Relaxed point defects in Cs2MgSiO4 (Cmc21)

Each is one defect in a periodic cell, named by the atoms that it adds and removes. Nearby atoms may have rearranged, and its site needn't be the most stable one. Unless it was free, the lattice is the bulk crystal's, which may come from another functional.

One O vacancy (Cs16Mg8O31Si8), relaxed in r2SCAN:
63
Lattice="5.8755 0 -8.1993 0 0 -16.3987 0 12.4762 0" pbc="T T T"
Cs 3.038 5.17 -20.565
Mg 2.982 8.856 -19.88
O 4.582 8.361 -18.956
O 4.324 2.357 -18.936
Si 2.954 2.638 -18.089
O 2.855 4.227 -17.62
Cs 5.866 5.108 -17.561
Cs 2.97 11.397 -17.582
O 2.961 1.871 -16.626
Cs 2.974 7.296 -16.455
Mg 0.032 9.903 -15.782
Mg 2.817 3.655 -15.686
O 1.638 10.371 -14.852
O 4.308 10.388 -14.856
O 4.522 4.105 -14.846
Si 0.203 3.683 -14.154
Si 2.977 9.96 -14.017
O 0.065 2.083 -13.639
O 2.986 8.354 -13.61
Cs 3.007 1.093 -13.48
Cs 0.044 7.385 -13.492
O 0.188 4.443 -12.657
O 2.977 10.669 -12.521
Cs 3.015 5.306 -12.266
Cs 0.048 11.487 -12.349
Mg 0.066 2.672 -11.74
Mg 2.98 8.859 -11.68
O 1.635 2.132 -10.771
O 4.311 2.158 -10.77
O 4.581 8.361 -10.757
O 1.379 8.378 -10.749
Si 2.967 2.557 -9.933
Si 0.038 8.788 -9.917
O 2.956 4.164 -9.523
Cs 5.87 5.212 -9.506
O 0.026 10.398 -9.517
Cs 2.952 11.387 -9.391
O 2.974 1.843 -8.44
O 0.039 8.085 -8.42
Cs 0.019 1.092 -8.266
Cs 2.963 7.278 -8.235
Mg 3.005 3.66 -7.594
Mg 0.034 9.905 -7.584
O 1.353 4.124 -6.696
O 4.684 4.107 -6.75
O 4.307 10.392 -6.657
O 1.635 10.378 -6.649
Si 0.017 3.718 -5.839
Si 2.976 9.968 -5.816
O 0.042 2.114 -5.418
O 2.982 8.359 -5.412
Cs 2.985 1.143 -5.299
Cs 0.06 7.375 -5.303
O 0.046 4.444 -4.352
O 2.979 10.676 -4.32
Cs 0.048 11.474 -4.143
Mg 0.044 2.631 -3.494
O 1.658 2.182 -2.572
O 1.374 8.388 -2.555
Si 0.035 8.798 -1.719
O 0.025 10.405 -1.316
O 0.035 8.09 -0.224
Cs 0.015 1.013 -0.079
